Relaxed point defects in LaY3O6 (Ia-3)

Each is one defect in a periodic cell, named by the atoms that it adds and removes. Nearby atoms may have rearranged, and its site needn't be the most stable one. Unless it was free, the lattice is the bulk crystal's, which may come from another functional.

One interstitial Y atom (La8O48Y25, charge +2, atomic moments summing to 0.7 μB), relaxed in r2SCAN:
81
Lattice="0 0 -10.8015 0 10.8015 0 10.8015 0 0" pbc="T T T"
La 0.013 5.398 -10.75
O 3.82 1.445 -9.689
O 6.947 3.992 -9.727
O 1.65 6.819 -9.638
O 9.054 9.469 -9.598
O 6.577 7.184 -9.462
O 9.634 1.661 -9.39
O 1.151 3.816 -9.364
O 4.185 9.256 -9.417
O 6.78 1.23 -9.258
O 1.419 9.727 -9.265
O 3.993 4.302 -9.248
O 9.436 6.557 -9.021
Y 5.324 2.718 -8.432
Y 0.296 8.097 -8.353
Y 2.984 0.061 -8.124
Y 8.359 0.33 -8.128
Y 7.842 5.072 -8.074
Y 2.415 5.339 -8.078
Y 8.1 8.102 -8.099
Y 0.076 2.682 -7.77
Y 5.103 8.104 -7.85
O 6.763 9.648 -7.185
O 1.407 1.098 -6.952
O 9.422 4.171 -6.946
O 3.981 6.475 -6.936
O 4.251 1.584 -6.837
O 6.567 3.74 -6.813
O 1.215 6.946 -6.786
O 9.624 9.013 -6.736
O 7.148 6.735 -6.6
O 3.751 9.383 -6.563
O 9.255 1.409 -6.475
O 1.58 3.955 -6.512
La 5.388 0.003 -5.45
Y 2.702 2.37 -5.378
La 0.017 5.389 -5.39
La 5.447 5.391 -5.383
La 0.005 10.74 -5.39
Y 8.129 2.98 -5.323
Y 2.713 7.769 -5.341
Y 8.133 8.364 -5.099
O 6.956 1.399 -4.305
O 3.845 3.979 -4.285
O 9.266 6.782 -4.182
O 1.585 9.362 -4.242
O 1.113 1.554 -3.983
O 9.695 3.825 -3.957
O 4.299 6.958 -3.997
O 6.473 9.252 -3.997
O 3.981 1.108 -3.847
O 6.841 4.235 -3.812
O 1.446 6.504 -3.825
O 9.385 9.633 -3.724
Y 5.377 2.699 -3.026
Y 0.067 8.073 -2.98
Y 2.371 0.021 -2.701
Y 7.771 0.06 -2.713
Y 8.431 5.34 -2.687
Y 3.029 5.38 -2.698
Y 0.023 2.7 -2.375
Y 5.334 8.129 -2.419
O 6.818 6.568 -1.674
O 9.361 1.165 -1.588
O 1.418 4.292 -1.554
O 3.955 9.697 -1.576
O 6.506 1.575 -1.445
O 4.287 3.845 -1.418
O 9.73 6.95 -1.403
O 1.101 9.245 -1.403
O 3.815 6.841 -1.158
O 6.938 9.419 -1.216
O 1.554 1.422 -1.115
O 9.247 4.001 -1.096
Y 8.072 7.835 -0.298
Y 8.072 2.421 -0.079
Y 2.686 8.433 -0.059
La 5.383 0.012 -0.011
La 10.754 0.009 -0.015
Y 2.698 3.03 -0.022
La 5.393 5.46 -0.011

O in place of one La atom (La7O49Y24, charge +1, atomic moments summing to 1.7 μB), loosely relaxed in r2SCAN:
80
Lattice="0 0 -10.8015 0 10.8015 0 10.8015 0 0" pbc="T T T"
La 5.397 5.427 -10.783
Y 2.737 3.057 -10.732
O 10.205 10.76 -10.187
O 9.379 9.69 -9.759
O 7.013 3.998 -9.687
O 1.582 6.814 -9.656
O 3.851 1.455 -9.649
O 9.811 1.127 -9.497
O 1.085 3.816 -9.375
O 6.549 7.036 -9.412
O 4.276 9.257 -9.383
O 9.377 6.704 -9.267
O 6.892 1.158 -9.229
O 3.983 4.291 -9.195
O 1.488 9.623 -9.117
Y 5.432 2.721 -8.398
Y 0.09 8.12 -8.381
Y 3.022 0.03 -8.088
Y 2.388 5.422 -8.085
Y 7.817 5.444 -8.124
Y 8.295 0.005 -7.943
Y 5.363 8.104 -7.797
Y 0.106 2.736 -7.733
O 9.429 4.3 -7.035
O 3.965 6.531 -6.974
O 1.437 1.148 -6.941
O 9.605 9.238 -6.879
O 6.76 9.666 -6.944
O 4.301 1.602 -6.786
O 6.559 3.856 -6.829
O 1.116 6.975 -6.805
O 9.215 1.468 -6.623
O 6.965 6.824 -6.555
O 1.566 3.967 -6.529
O 3.803 9.38 -6.523
Y 2.707 2.379 -5.352
Y 8.078 3.027 -5.399
La 5.396 5.413 -5.4
La 10.793 5.403 -5.366
Y 2.693 7.783 -5.392
Y 8.074 8.389 -5.381
La 10.796 10.799 -5.41
La 5.336 10.773 -5.331
O 6.972 1.416 -4.306
O 3.807 4 -4.262
O 9.2 6.805 -4.276
O 1.546 9.38 -4.338
O 1.088 1.558 -3.962
O 9.646 3.816 -3.977
O 4.26 6.982 -3.968
O 6.515 9.194 -3.968
O 9.364 9.672 -3.872
O 3.943 1.135 -3.795
O 6.801 4.275 -3.818
O 1.404 6.525 -3.802
Y 5.366 2.714 -3.011
Y 10.788 8.129 -2.997
Y 7.809 0.006 -2.706
Y 3.004 5.411 -2.68
Y 8.406 5.386 -2.705
Y 2.326 10.724 -2.688
Y 10.726 2.658 -2.363
Y 5.371 8.106 -2.375
O 9.267 1.233 -1.654
O 6.834 6.554 -1.563
O 4 9.7 -1.589
O 1.42 4.215 -1.548
O 1.205 9.17 -1.504
O 6.48 1.606 -1.419
O 4.276 3.847 -1.393
O 9.66 6.956 -1.444
O 1.667 1.496 -1.195
O 9.215 4.003 -1.089
O 3.811 6.836 -1.107
O 6.993 9.411 -1.104
Y 8.074 2.345 -0.105
Y 8.08 7.777 -0.11
La 5.376 0.011 -0.005
La 0.003 5.434 -0.01
Y 2.636 8.481 -0.006

O in place of one La atom (La7O49Y24, charge -1), loosely relaxed in r2SCAN:
80
Lattice="0 0 -10.8015 0 10.8015 0 10.8015 0 0" pbc="T T T"
La 5.398 0.016 -10.788
La 0.003 5.449 -10.79
La 5.404 5.392 -10.793
Y 2.63 8.485 -10.771
O 9.576 0.075 -10.407
O 7.037 3.97 -9.691
O 1.6 6.797 -9.655
O 9.206 9.596 -9.663
O 3.865 1.456 -9.644
O 9.748 1.2 -9.447
O 1.083 3.798 -9.381
O 6.541 6.996 -9.401
O 4.337 9.253 -9.373
O 6.864 1.148 -9.201
O 4.007 4.297 -9.185
O 9.368 6.7 -9.243
O 1.54 9.571 -9.07
Y 5.427 2.711 -8.401
Y 0.093 8.169 -8.392
Y 3.015 0.003 -8.118
Y 2.4 5.403 -8.108
Y 7.819 5.422 -8.129
Y 8.32 0.017 -7.948
Y 0.108 2.691 -7.764
Y 5.383 8.1 -7.793
O 9.435 4.276 -7.049
O 3.977 6.522 -6.974
O 1.453 1.136 -6.941
O 6.776 9.661 -6.932
O 4.319 1.607 -6.774
O 6.577 3.849 -6.814
O 1.131 6.98 -6.818
O 9.62 9.231 -6.834
O 9.235 1.465 -6.571
O 1.559 3.952 -6.558
O 6.977 6.812 -6.552
O 3.818 9.368 -6.533
Y 2.709 2.376 -5.367
Y 8.111 3.026 -5.371
La 5.404 5.405 -5.394
La 10.794 5.405 -5.387
Y 2.695 7.792 -5.394
Y 8.088 8.388 -5.373
La 0.009 10.799 -5.381
La 5.326 10.764 -5.328
O 6.961 1.414 -4.317
O 3.802 4.008 -4.265
O 9.188 6.783 -4.285
O 1.557 9.385 -4.326
O 1.093 1.587 -4.017
O 9.683 3.845 -3.974
O 4.28 7 -3.972
O 6.52 9.19 -3.972
O 3.939 1.138 -3.799
O 6.813 4.266 -3.807
O 1.422 6.528 -3.841
O 9.37 9.649 -3.847
Y 5.36 2.703 -3.011
Y 0.023 8.118 -2.987
Y 7.82 0.021 -2.719
Y 3.013 5.446 -2.665
Y 8.433 5.373 -2.685
Y 2.302 10.778 -2.587
Y 5.378 8.122 -2.354
Y 0.057 2.658 -2.341
O 9.267 1.321 -1.816
O 6.837 6.55 -1.565
O 4.011 9.721 -1.567
O 1.423 4.371 -1.538
O 1.236 9.071 -1.506
O 6.487 1.606 -1.418
O 4.273 3.845 -1.42
O 9.647 6.968 -1.438
O 1.707 1.541 -1.234
O 9.229 4.012 -1.056
O 3.845 6.847 -1.095
O 7.002 9.405 -1.125
Y 8.142 2.301 -0.113
Y 8.081 7.79 -0.073
Y 2.682 2.993 -0.013

O in place of one La atom (La7O49Y24, charge -3), loosely relaxed in r2SCAN:
80
Lattice="0 0 -10.8015 0 10.8015 0 10.8015 0 0" pbc="T T T"
Y 8.137 7.783 -10.8
Y 2.592 8.442 -10.782
La 10.731 5.248 -10.727
O 6.856 3.969 -9.761
O 3.872 1.397 -9.677
O 1.556 6.745 -9.722
O 9.093 9.269 -9.572
O 9.811 1.546 -9.467
O 6.55 6.94 -9.389
O 4.328 9.182 -9.391
O 6.869 1.079 -9.255
O 1.232 3.796 -9.331
O 9.252 2.927 -9.163
O 4.014 4.269 -9.19
O 9.368 6.449 -9.23
O 1.519 9.528 -9.078
Y 5.436 2.669 -8.46
Y 10.776 8.139 -8.491
Y 8.464 10.755 -8.163
Y 7.819 5.282 -8.147
Y 2.395 5.399 -8.12
Y 2.997 10.766 -8.139
Y 5.443 8.078 -7.81
Y 0.077 2.729 -7.723
O 4.009 6.52 -7.001
O 6.857 9.647 -6.999
O 1.471 1.102 -6.948
O 4.317 1.577 -6.815
O 6.56 3.779 -6.839
O 9.404 4.33 -6.849
O 1.141 6.961 -6.844
O 9.699 9.181 -6.805
O 7.001 6.757 -6.565
O 3.851 9.357 -6.551
O 9.256 1.416 -6.544
O 1.613 3.977 -6.505
Y 2.717 2.334 -5.394
Y 8.146 2.995 -5.384
La 0.028 5.411 -5.36
La 5.405 5.365 -5.422
Y 2.697 7.78 -5.433
Y 8.117 8.37 -5.427
La 0.006 10.772 -5.412
La 5.411 10.776 -5.419
O 6.978 1.387 -4.302
O 3.811 3.97 -4.275
O 9.202 6.787 -4.276
O 1.572 9.36 -4.339
O 1.108 1.558 -4.024
O 9.708 3.8 -3.976
O 4.279 6.957 -4.014
O 6.519 9.157 -4.028
O 9.37 9.618 -3.853
O 3.972 1.086 -3.85
O 6.813 4.23 -3.835
O 1.442 6.542 -3.815
Y 5.364 2.66 -3.032
Y 0.014 8.095 -2.96
Y 3 5.407 -2.676
Y 8.416 5.377 -2.71
Y 7.812 10.768 -2.717
Y 2.333 10.746 -2.621
Y 5.387 8.083 -2.398
Y 0.04 2.592 -2.345
O 9.271 1.214 -1.765
O 1.409 4.309 -1.551
O 6.796 6.493 -1.622
O 4.021 9.682 -1.596
O 6.446 1.528 -1.461
O 1.235 9.086 -1.517
O 4.271 3.818 -1.44
O 9.674 6.909 -1.411
O 1.733 1.498 -1.254
O 9.185 3.965 -1.191
O 6.981 9.333 -1.167
O 3.803 6.84 -1.149
Y 8.132 2.317 -0.145
Y 2.699 2.958 -0.018
La 5.359 5.416 -0.006
La 5.42 10.745 -0.004

O in place of one La atom (La7O49Y24, charge -5), loosely relaxed in r2SCAN:
80
Lattice="0 0 -10.8015 0 10.8015 0 10.8015 0 0" pbc="T T T"
Y 8.138 7.774 -10.794
Y 2.613 8.433 -10.78
La 5.455 10.775 -10.795
Y 8.344 2.363 -10.662
La 10.697 5.248 -10.701
O 6.765 3.866 -9.782
O 3.855 1.387 -9.675
O 1.581 6.749 -9.704
O 9.066 9.236 -9.581
O 1.295 3.757 -9.367
O 9.358 3.882 -9.359
O 6.552 6.893 -9.402
O 4.355 9.169 -9.395
O 9.717 1.296 -9.309
O 6.836 1.075 -9.185
O 4.011 4.279 -9.19
O 9.381 6.584 -9.224
O 1.548 9.523 -9.106
Y 5.399 2.658 -8.451
Y 10.778 8.159 -8.496
Y 7.941 5.162 -8.268
Y 8.485 10.734 -8.174
Y 2.381 5.369 -8.128
Y 2.982 10.768 -8.131
Y 10.633 2.714 -7.983
Y 5.468 8.042 -7.807
O 1.449 1.088 -6.963
O 3.999 6.504 -7.002
O 6.824 9.613 -6.96
O 4.291 1.559 -6.804
O 6.55 3.741 -6.848
O 9.346 4.287 -6.754
O 1.127 6.958 -6.837
O 9.705 9.177 -6.793
O 9.197 1.407 -6.494
O 1.617 3.985 -6.521
O 6.98 6.771 -6.512
O 3.845 9.348 -6.546
La 5.426 5.349 -5.455
La 10.796 0 -5.432
Y 2.676 2.342 -5.435
Y 8.132 2.985 -5.36
La 0.035 5.358 -5.379
Y 2.692 7.768 -5.441
Y 8.112 8.368 -5.42
La 5.415 10.765 -5.41
O 6.963 1.377 -4.264
O 3.807 3.959 -4.288
O 9.225 6.782 -4.285
O 1.572 9.358 -4.35
O 1.111 1.554 -4.025
O 9.716 3.78 -3.977
O 4.287 6.956 -4.024
O 6.518 9.16 -4.01
O 3.969 1.076 -3.843
O 6.806 4.226 -3.835
O 1.445 6.528 -3.825
O 9.377 9.635 -3.835
Y 5.386 2.638 -3.009
Y 0.005 8.091 -2.979
Y 7.837 0.015 -2.651
Y 3.006 5.389 -2.693
Y 8.426 5.362 -2.711
Y 2.335 10.741 -2.63
Y 5.394 8.084 -2.398
Y 0.027 2.599 -2.342
O 9.317 1.207 -1.697
O 1.431 4.288 -1.571
O 6.784 6.479 -1.639
O 4.027 9.683 -1.59
O 4.272 3.816 -1.454
O 1.251 9.062 -1.531
O 6.467 1.52 -1.44
O 9.648 6.924 -1.438
O 1.74 1.479 -1.262
O 9.216 3.953 -1.269
O 3.809 6.826 -1.159
O 6.975 9.331 -1.163
Y 2.702 2.95 -0.04
La 5.369 5.388 -0.01

O in place of one La atom (La7O49Y24, charge +2, atomic moments summing to 2.5 μB), loosely relaxed in r2SCAN:
80
Lattice="0 0 -10.8015 0 10.8015 0 10.8015 0 0" pbc="T T T"
La 5.405 5.411 -10.788
La 10.799 5.43 -10.794
Y 2.742 3.065 -10.717
Y 2.715 8.445 -10.726
O 10.096 0.016 -10.292
O 9.36 9.716 -9.789
O 3.851 1.452 -9.658
O 7.022 3.992 -9.688
O 1.594 6.797 -9.65
O 9.778 1.156 -9.515
O 1.085 3.818 -9.371
O 6.543 7.023 -9.411
O 4.317 9.254 -9.369
O 9.382 6.724 -9.258
O 6.887 1.154 -9.232
O 3.988 4.291 -9.191
O 1.493 9.626 -9.204
Y 5.433 2.717 -8.399
Y 0.109 8.134 -8.395
Y 3.01 0.025 -8.103
Y 2.396 5.418 -8.078
Y 7.817 5.442 -8.12
Y 8.3 0.008 -7.94
Y 5.375 8.092 -7.785
Y 0.107 2.729 -7.737
O 9.429 4.288 -7.044
O 3.962 6.539 -6.959
O 1.431 1.13 -6.936
O 9.618 9.245 -6.884
O 6.768 9.663 -6.942
O 4.289 1.591 -6.804
O 6.558 3.851 -6.831
O 1.123 6.995 -6.799
O 9.231 1.454 -6.611
O 6.972 6.821 -6.551
O 1.566 3.96 -6.532
O 3.779 9.386 -6.514
Y 2.716 2.389 -5.371
Y 8.082 3.026 -5.408
La 5.402 5.408 -5.403
La 10.789 5.395 -5.389
Y 2.7 7.783 -5.371
Y 8.07 8.394 -5.397
La 0.001 10.795 -5.403
La 5.344 10.78 -5.354
O 6.978 1.414 -4.308
O 3.812 3.996 -4.264
O 9.204 6.811 -4.275
O 1.556 9.375 -4.206
O 1.11 1.565 -3.959
O 9.651 3.815 -3.981
O 4.259 6.973 -3.962
O 6.514 9.203 -3.968
O 9.362 9.667 -3.876
O 3.956 1.145 -3.794
O 6.812 4.273 -3.821
O 1.388 6.519 -3.798
Y 5.386 2.724 -3.013
Y 10.724 8.078 -3.042
Y 2.375 0.02 -2.702
Y 3.005 5.399 -2.68
Y 8.401 5.383 -2.71
Y 7.79 10.792 -2.72
Y 10.722 2.672 -2.367
Y 5.365 8.1 -2.379
O 9.293 1.192 -1.627
O 6.833 6.554 -1.567
O 3.95 9.682 -1.568
O 1.412 4.206 -1.549
O 1.187 9.182 -1.455
O 6.505 1.604 -1.426
O 4.276 3.832 -1.395
O 9.666 6.972 -1.435
O 1.632 1.521 -1.178
O 9.215 3.996 -1.102
O 3.815 6.826 -1.101
O 6.978 9.408 -1.111
Y 8.064 2.358 -0.085
Y 8.063 7.777 -0.104
La 5.384 0.023 -0.003

O in place of one La atom (La7O49Y24, charge -2, atomic moments summing to 0.9 μB), loosely relaxed in r2SCAN:
80
Lattice="0 0 -10.8015 0 10.8015 0 10.8015 0 0" pbc="T T T"
La 10.762 5.303 -10.768
La 5.374 5.411 -10.795
Y 2.603 8.446 -10.776
La 5.415 10.731 -10.797
O 3.891 1.395 -9.658
O 6.921 3.955 -9.744
O 1.556 6.757 -9.709
O 9.08 9.284 -9.562
O 9.803 1.628 -9.528
O 9.481 2.973 -9.365
O 6.539 6.946 -9.383
O 4.327 9.189 -9.382
O 6.917 1.111 -9.281
O 1.228 3.79 -9.328
O 4.021 4.268 -9.183
O 9.377 6.456 -9.236
O 1.515 9.541 -9.068
Y 10.783 8.142 -8.477
Y 5.436 2.668 -8.442
Y 7.806 5.337 -8.132
Y 2.397 5.41 -8.114
Y 8.395 10.686 -8.113
Y 3.01 10.757 -8.121
Y 5.416 8.064 -7.8
Y 0.151 2.751 -7.655
O 3.997 6.506 -6.985
O 6.821 9.636 -6.982
O 1.482 1.116 -6.934
O 9.412 4.297 -6.906
O 4.328 1.578 -6.796
O 6.57 3.795 -6.842
O 1.132 6.956 -6.832
O 9.668 9.18 -6.795
O 9.284 1.419 -6.636
O 1.616 3.98 -6.481
O 6.986 6.766 -6.548
O 3.842 9.345 -6.534
Y 2.728 2.333 -5.364
Y 8.137 2.977 -5.406
La 0.003 5.418 -5.366
La 5.401 5.363 -5.419
Y 2.69 7.771 -5.417
Y 8.104 8.362 -5.402
La 0.007 10.758 -5.41
La 5.378 10.756 -5.389
O 6.985 1.37 -4.331
O 3.82 3.966 -4.269
O 9.197 6.782 -4.275
O 1.564 9.361 -4.334
O 1.099 1.546 -4.015
O 9.697 3.794 -4
O 4.277 6.948 -4.004
O 6.51 9.158 -4.016
O 6.819 4.222 -3.854
O 9.37 9.62 -3.854
O 3.965 1.091 -3.834
O 1.43 6.519 -3.819
Y 5.366 2.671 -3.044
Y 0.011 8.094 -2.963
Y 3.004 5.399 -2.679
Y 8.404 5.374 -2.714
Y 7.803 10.75 -2.725
Y 2.317 10.746 -2.611
Y 5.381 8.074 -2.387
Y 0.023 2.597 -2.35
O 9.244 1.223 -1.75
O 1.415 4.303 -1.556
O 6.791 6.482 -1.611
O 4.008 9.675 -1.575
O 6.423 1.516 -1.483
O 1.238 9.072 -1.515
O 4.291 3.817 -1.433
O 9.665 6.917 -1.416
O 1.71 1.502 -1.235
O 9.186 3.973 -1.195
O 6.969 9.332 -1.168
O 3.818 6.818 -1.13
Y 8.037 2.334 -0.223
Y 2.715 2.951 -0.018
Y 8.126 7.783 -0.001

O in place of one La atom (La7O49Y24, charge -4, atomic moments summing to 0.9 μB), relaxed in r2SCAN:
80
Lattice="0 0 -10.8015 0 10.8015 0 10.8015 0 0" pbc="T T T"
La 5.361 5.413 -10.796
Y 8.138 7.775 -10.795
Y 2.606 8.432 -10.78
La 10.691 5.199 -10.693
O 6.76 3.88 -9.802
O 3.864 1.383 -9.672
O 1.553 6.743 -9.713
O 9.089 9.281 -9.581
O 9.764 1.388 -9.405
O 6.56 6.91 -9.396
O 4.345 9.17 -9.394
O 9.352 3.678 -9.318
O 1.303 3.767 -9.348
O 6.855 1.079 -9.211
O 4.012 4.281 -9.184
O 9.376 6.528 -9.222
O 1.529 9.526 -9.096
Y 5.401 2.66 -8.457
Y 10.784 8.143 -8.485
Y 7.92 5.135 -8.248
Y 2.389 5.386 -8.129
Y 8.451 10.736 -8.145
Y 2.987 10.758 -8.13
Y 10.759 2.756 -7.847
Y 5.459 8.04 -7.809
O 1.437 1.11 -6.977
O 4.001 6.505 -6.996
O 6.836 9.62 -6.979
O 6.57 3.742 -6.855
O 4.286 1.562 -6.807
O 1.131 6.958 -6.831
O 9.689 9.183 -6.798
O 9.378 4.301 -6.75
O 9.229 1.413 -6.542
O 1.589 3.971 -6.532
O 7.001 6.752 -6.544
O 3.848 9.351 -6.541
La 5.429 5.353 -5.459
Y 2.686 2.343 -5.416
Y 8.146 2.985 -5.365
Y 2.699 7.773 -5.432
Y 8.111 8.356 -5.419
La 0.003 10.78 -5.425
La 5.407 10.764 -5.409
La 0.037 5.378 -5.348
O 6.97 1.378 -4.277
O 3.809 3.963 -4.296
O 9.222 6.788 -4.274
O 1.572 9.361 -4.346
O 1.106 1.553 -4.026
O 9.714 3.784 -3.968
O 4.294 6.945 -4.022
O 6.516 9.158 -4.019
O 3.974 1.086 -3.846
O 6.81 4.226 -3.844
O 1.448 6.539 -3.814
O 9.376 9.631 -3.841
Y 5.384 2.649 -3.01
Y 0.009 8.093 -2.962
Y 2.999 5.39 -2.689
Y 8.417 5.375 -2.71
Y 7.827 10.794 -2.676
Y 2.333 10.745 -2.629
Y 5.389 8.083 -2.398
Y 0.028 2.593 -2.342
O 9.294 1.208 -1.713
O 1.414 4.294 -1.559
O 6.79 6.491 -1.624
O 4.023 9.684 -1.591
O 4.274 3.825 -1.451
O 1.246 9.078 -1.521
O 6.472 1.537 -1.429
O 9.662 6.911 -1.415
O 1.734 1.485 -1.257
O 9.184 3.956 -1.261
O 3.803 6.828 -1.161
O 6.979 9.332 -1.164
Y 8.227 2.371 0.001
Y 2.709 2.949 -0.035
La 5.44 10.755 0.001

O in place of one Y atom (La8O49Y23, charge +1, atomic moments summing to 1.7 μB), loosely relaxed in r2SCAN:
80
Lattice="0 0 -10.8015 0 10.8015 0 10.8015 0 0" pbc="T T T"
La 5.35 10.735 -10.671
O 4.005 1.561 -9.846
O 6.968 3.985 -9.707
O 9.317 9.356 -9.666
O 1.525 6.955 -9.639
O 4.357 8.894 -9.54
O 9.679 1.592 -9.447
O 1.104 3.872 -9.43
O 6.589 6.948 -9.38
O 3.954 4.333 -9.258
O 6.859 1.122 -9.205
O 9.391 6.49 -9.221
O 1.246 10.11 -8.757
Y 5.401 2.727 -8.473
Y 10.708 7.994 -8.346
Y 2.364 5.396 -8.114
Y 7.768 5.399 -8.114
Y 8.447 10.788 -8.118
Y 10.715 2.79 -7.89
Y 5.378 8.072 -7.769
O 1.865 10.503 -7.605
O 1.598 1.015 -7.27
O 9.393 4.294 -7.008
O 3.947 6.448 -6.97
O 6.86 9.658 -7.026
O 6.598 3.822 -6.85
O 1.105 6.933 -6.798
O 9.677 9.203 -6.782
O 4.406 1.933 -6.67
O 9.333 1.421 -6.578
O 1.529 3.845 -6.589
O 6.967 6.794 -6.517
O 4.046 9.195 -6.316
La 5.368 0.038 -5.543
Y 8.106 2.99 -5.416
La 5.397 5.347 -5.426
La 0.004 5.361 -5.374
Y 2.716 7.75 -5.374
Y 8.056 8.396 -5.403
Y 2.754 2.445 -5.325
La 10.747 10.751 -5.321
O 6.997 1.399 -4.312
O 3.802 3.977 -4.251
O 9.227 6.807 -4.28
O 1.56 9.373 -4.265
O 1.108 1.572 -4.038
O 9.658 3.805 -3.997
O 4.287 6.922 -3.98
O 6.525 9.254 -3.997
O 3.979 1.12 -3.829
O 6.817 4.228 -3.827
O 1.405 6.511 -3.803
O 9.381 9.674 -3.813
Y 5.407 2.664 -2.99
Y 10.791 8.077 -3.008
Y 3.02 5.383 -2.713
Y 8.386 5.391 -2.716
Y 2.419 10.792 -2.711
Y 7.723 10.795 -2.708
Y 10.788 2.711 -2.409
Y 5.408 8.115 -2.442
O 9.374 1.121 -1.6
O 1.407 4.265 -1.61
O 6.815 6.551 -1.602
O 3.983 9.658 -1.6
O 6.511 1.532 -1.423
O 4.283 3.844 -1.439
O 9.649 6.985 -1.432
O 1.117 9.214 -1.37
O 1.565 1.413 -1.164
O 3.807 6.793 -1.178
O 9.222 3.984 -1.148
O 6.975 9.384 -1.104
La 10.749 0.043 -0.097
La 0.004 5.433 -0.06
Y 2.777 8.321 -0.106
Y 8.057 2.385 -0.031
Y 2.706 3.032 -0.039
La 5.404 5.427 -0.009
Y 8.093 7.788 -0.006

O in place of one Y atom (La8O49Y23, charge -1), loosely relaxed in r2SCAN:
80
Lattice="0 0 -10.8015 0 10.8015 0 10.8015 0 0" pbc="T T T"
La 5.414 5.438 -10.796
La 5.362 10.744 -10.673
O 4.074 1.637 -9.933
O 6.987 3.991 -9.712
O 9.274 9.375 -9.697
O 1.543 6.954 -9.649
O 4.385 8.886 -9.558
O 9.674 1.612 -9.433
O 1.107 3.875 -9.421
O 6.617 6.936 -9.374
O 6.866 1.127 -9.199
O 3.951 4.364 -9.248
O 9.426 6.521 -9.222
O 1.141 10.114 -8.742
Y 5.374 2.709 -8.461
Y 10.746 8.063 -8.351
Y 2.357 5.411 -8.115
Y 7.794 5.406 -8.112
Y 8.443 10.795 -8.121
Y 10.752 2.758 -7.868
Y 5.363 8.09 -7.764
O 1.791 10.506 -7.499
O 1.475 1.119 -7.165
O 9.433 4.296 -7.002
O 3.947 6.44 -6.977
O 6.859 9.673 -7.044
O 6.64 3.868 -6.865
O 1.106 6.955 -6.802
O 9.642 9.185 -6.797
O 9.283 1.419 -6.567
O 4.467 1.945 -6.635
O 1.551 3.896 -6.573
O 6.975 6.806 -6.515
O 4.107 9.146 -6.256
La 5.38 0.056 -5.55
Y 2.773 2.415 -5.394
Y 8.108 2.993 -5.423
La 5.396 5.326 -5.448
La 0.024 5.373 -5.372
Y 2.749 7.768 -5.385
Y 8.062 8.41 -5.404
La 0.037 10.74 -5.432
O 7.012 1.42 -4.285
O 3.794 3.973 -4.265
O 9.229 6.816 -4.279
O 1.582 9.368 -4.243
O 1.116 1.556 -4.029
O 9.666 3.809 -3.992
O 4.301 6.913 -3.975
O 6.547 9.259 -3.995
O 3.982 1.119 -3.819
O 6.824 4.244 -3.83
O 1.409 6.525 -3.788
O 9.412 9.695 -3.842
Y 5.416 2.662 -3.003
Y -0.001 8.113 -3.013
Y 2.411 0.003 -2.71
Y 3.036 5.383 -2.723
Y 8.397 5.397 -2.717
Y 7.766 10.799 -2.715
Y 0.008 2.694 -2.412
Y 5.43 8.126 -2.442
O 9.407 1.115 -1.572
O 1.408 4.275 -1.624
O 6.824 6.544 -1.606
O 3.989 9.66 -1.613
O 4.295 3.865 -1.454
O 6.537 1.541 -1.428
O 9.663 6.99 -1.438
O 1.119 9.226 -1.361
O 1.576 1.429 -1.157
O 3.808 6.804 -1.175
O 9.229 3.99 -1.145
O 6.999 9.375 -1.143
Y 2.797 8.343 -0.086
La 0.007 0.053 -0.028
Y 8.066 2.387 -0.023
Y 2.743 3.036 -0.027
La 0.016 5.438 -0.049
Y 8.101 7.799 -0.01

O in place of one Y atom (La8O49Y23, charge -3), loosely relaxed in r2SCAN:
80
Lattice="0 0 -10.8015 0 10.8015 0 10.8015 0 0" pbc="T T T"
La 0.054 0.043 -10.767
La 5.336 5.529 -10.784
Y 2.667 8.428 -10.79
La 5.324 10.746 -10.695
O 4.043 1.643 -9.931
O 6.958 4.026 -9.744
O 1.556 6.77 -9.733
O 9.177 9.417 -9.717
O 4.47 8.829 -9.64
O 9.652 1.623 -9.404
O 1.105 3.825 -9.411
O 6.612 6.958 -9.356
O 1.309 9.547 -9.393
O 3.944 4.371 -9.251
O 9.395 6.538 -9.262
O 6.828 1.158 -9.221
Y 5.355 2.747 -8.492
Y 10.797 8.122 -8.458
Y 8.404 0.025 -8.144
Y 2.339 5.422 -8.131
Y 7.78 5.424 -8.126
Y 10.791 2.727 -7.803
Y 5.368 8.099 -7.784
O 6.819 9.72 -7.062
O 9.391 4.309 -6.994
O 3.932 6.482 -7.018
O 1.299 1.311 -6.874
O 6.611 3.901 -6.88
O 9.645 9.226 -6.86
O 1.084 6.999 -6.845
O 3.701 9.425 -6.753
O 4.44 2.012 -6.66
O 9.156 1.428 -6.55
O 1.56 4.082 -6.517
O 6.977 6.822 -6.519
O 4.547 8.805 -5.662
La 5.384 0.17 -5.562
La 0.054 0.005 -5.504
Y 2.659 2.414 -5.474
La 5.334 5.352 -5.461
Y 8.081 3.037 -5.436
La 10.753 5.438 -5.425
Y 2.658 7.744 -5.381
Y 8.045 8.471 -5.426
O 6.958 1.462 -4.293
O 3.776 3.984 -4.25
O 9.169 6.86 -4.284
O 1.577 9.376 -4.318
O 1.086 1.567 -3.97
O 9.639 3.849 -4.003
O 6.553 9.296 -3.978
O 3.961 1.123 -3.858
O 4.256 6.857 -3.94
O 9.375 9.722 -3.856
O 6.781 4.286 -3.839
O 1.37 6.559 -3.836
Y 5.352 2.697 -3.016
Y 10.758 8.159 -3.035
Y 2.363 0.017 -2.737
Y 7.742 0.019 -2.714
Y 2.989 5.402 -2.716
Y 8.359 5.429 -2.723
Y 10.767 2.689 -2.418
Y 5.351 8.161 -2.446
O 9.356 1.149 -1.588
O 1.356 4.281 -1.628
O 6.783 6.577 -1.605
O 3.946 9.713 -1.618
O 1.085 9.275 -1.495
O 6.491 1.565 -1.439
O 4.271 3.9 -1.443
O 9.644 6.999 -1.446
O 1.577 1.455 -1.16
O 9.163 3.999 -1.169
O 3.758 6.835 -1.187
O 6.963 9.395 -1.154
Y 8.047 2.383 -0.032
Y 2.714 3.044 -0.031
La 10.769 5.395 -0.031
Y 8.077 7.826 -0.02
